Relaxed point defects in NaCuTe (P63/mmc)

Each is one defect in a periodic cell, named by the atoms that it adds and removes. Nearby atoms may have rearranged, and its site needn't be the most stable one. Unless it was free, the lattice is the bulk crystal's, which may come from another functional.

One Te vacancy (Cu20Na20Te19), relaxed in r2SCAN+rVV10:
59
Lattice="-6.5611 -3.7881 -8.4207 -6.5611 -3.7881 8.4207 -21.8705 0 0" pbc="T T T"
Na -24.068 -3.789 -8.409
Na -19.689 -3.858 -4.168
Na -24.026 -3.801 -4.178
Na -15.354 -3.815 -4.191
Na -10.945 -3.792 -4.228
Na -6.574 -3.777 -4.187
Cu -32.796 -6.318 -2.106
Cu -28.453 -6.321 -2.106
Cu -15.304 -6.252 -2.106
Cu -24.075 -6.244 -2.106
Te -21.847 -5.069 -2.106
Te -17.539 -5.092 -2.106
Te -26.293 -5.015 -2.106
Te -13.095 -5.032 -2.106
Te -8.746 -5.019 -2.106
Cu -17.498 -2.564 -2.106
Cu -21.915 -2.538 -2.106
Cu -13.098 -2.506 -2.106
Cu -8.709 -2.481 -2.106
Cu -4.428 -2.483 -2.106
Cu -6.569 -1.441 -2.106
Te -19.698 -1.262 -2.106
Te -15.306 -1.26 -2.106
Te -10.903 -1.212 -2.106
Te -2.237 -1.213 -2.106
Na -13.126 -7.551 0.018
Na -26.254 -7.548 0.008
Na -21.844 -7.512 -0.049
Na -17.534 -7.516 -0.046
Na -19.689 -3.858 -0.045
Na -24.026 -3.801 -0.034
Na -15.354 -3.815 -0.022
Na -10.945 -3.792 0.016
Na -6.574 -3.777 -0.026
Te -4.379 -2.513 2.04
Cu -6.567 -1.256 2.027
Te -28.438 -6.305 2.109
Te -24.068 -6.307 2.108
Te -19.693 -6.312 2.113
Cu -26.252 -5.039 2.095
Cu -21.88 -5.044 2.093
Cu -17.506 -5.042 2.113
Cu -8.753 -5.037 2.116
Te -21.877 -2.517 2.099
Te -17.507 -2.519 2.1
Te -13.132 -2.524 2.095
Te -8.754 -2.512 2.051
Cu -19.691 -1.251 2.113
Cu -15.319 -1.256 2.115
Cu -10.945 -1.254 2.095
Cu -2.192 -1.249 2.092
Te -15.315 -6.301 2.157
Te -10.94 -6.301 2.168
Cu -13.128 -5.044 2.181
Na -24.068 -3.789 4.197
Na -19.693 -3.76 4.2
Na -6.565 -3.763 4.19
Na -15.283 -3.724 4.257
Na -10.973 -3.727 4.254
